Computed properties of Zn4N2BrI (R-3m)

Zn4N2BrI was modelled from Ca4N2BrI (R-3m; itself a constructed crystal) by replacing Ca by Zn.

How was it computed?
We optimised the atoms and lattice with plane-wave r2SCAN in our DFT code, keeping the symmetry. For comparison we relaxed it with the hybrid HSE06 (our DFT code) and PBEsol (our DFT code).

Computing times, on virtual CPUs of a shared AMD EPYC server
Method | k-points | One run
r2SCAN (our DFT code) | 12×12×12 | 2.1 min on 1 CPU
r2SCAN (VASP) | 12×12×12 | not given
PBEsol (our DFT code) | 12×12×12 | 93 s on 1 CPU
HSE06 (our DFT code) | 11×11×11 | 54 s on 16 CPUs
One run is the wall time to compute the 8-atom cell from scratch, at fixed geometry with those k-points, plus any analysis of its bands, orbitals and charges, which differs between methods.

A machine-learned potential finds that this structure, once disturbed, distorts and gains at least 159 meV per atom. The formation energy's elemental references include the Br2 molecule and the I2 molecule. HSE06 tends to make a metal's bands too wide and its moments too large, so a GGA is often nearer to measurement. The density of states is a broadened average over interpolated bands, and can be 20% or more from the value at the Fermi level itself.

Where are the atoms?
The crystal is trigonal (R-3m). Its primitive cell in POSCAR format:
Zn4N2BrI
1.0
1.7052 2.9534 0
-1.7052 2.9534 0
0 -1.969 12.3895
N Zn Br I
2 4 1 1
Direct
0.2468 0.2468 0.7405
0.7532 0.7532 0.2595
0.1117 0.1117 0.3351
0.8883 0.8883 0.6649
0.3951 0.3951 0.1853
0.6049 0.6049 0.8147
0.5 0.5 0.5
0 0 0

What is known of its stability?
At 0 K, PBEsol finds almost no stiffness against one strain, though local-orbital PBEsol in the program SIESTA finds no imaginary vibration at the zone centre.

What does the calculation predict?
Method | Formation energy (eV/atom) | Volume per atom (Å³) | Density of states at E_F (states/eV per atom)
r2SCAN | −0.037 | 15.60 | 0.09
HSE06 | 0.031 | 15.63 | 0.06
PBEsol | −0.008 | 15.19 | 0.11

It has no band gap in r2SCAN, and the states at the Fermi level are mainly I p and Zn s. It has none in HSE06 either. Local-orbital PBEsol in the program SIESTA disagrees on the formation energy, giving −0.191 eV/atom.